Relaxed crystal structures

Hf4TlN2 (Cmcm), relaxed in r2SCAN:
{"group": "Cmcm", "cell": {"a": 3.395, "b": 11.33, "c": 11.621}, "sites": [["Hf", "4a", 0, 0, 0], ["Hf", "4c", 0, 0.4087, 0.25], ["Hf", "8f", 0, 0.2552, 0.6006], ["Tl", "4c", 0, 0.1078, 0.25], ["N", "8f", 0, 0.368, 0.0606]]}

Zr4AlN2 (Cmcm), relaxed in PBEsol:
{"group": "Cmcm", "cell": {"a": 3.343, "b": 11.147, "c": 11.632}, "sites": [["Zr", "4a", 0, 0, 0], ["Zr", "4c", 0, 0.4174, 0.25], ["Zr", "8f", 0, 0.2606, 0.6034], ["Al", "4c", 0, 0.1104, 0.25], ["N", "8f", 0, 0.3673, 0.0611]]}

Hf4AlN2 (Cmcm), relaxed in PBEsol:
{"group": "Cmcm", "cell": {"a": 3.293, "b": 11.037, "c": 11.453}, "sites": [["Hf", "4a", 0, 0, 0], ["Hf", "4c", 0, 0.4158, 0.25], ["Hf", "8f", 0, 0.2621, 0.605], ["Al", "4c", 0, 0.1083, 0.25], ["N", "8f", 0, 0.3666, 0.0607]]}
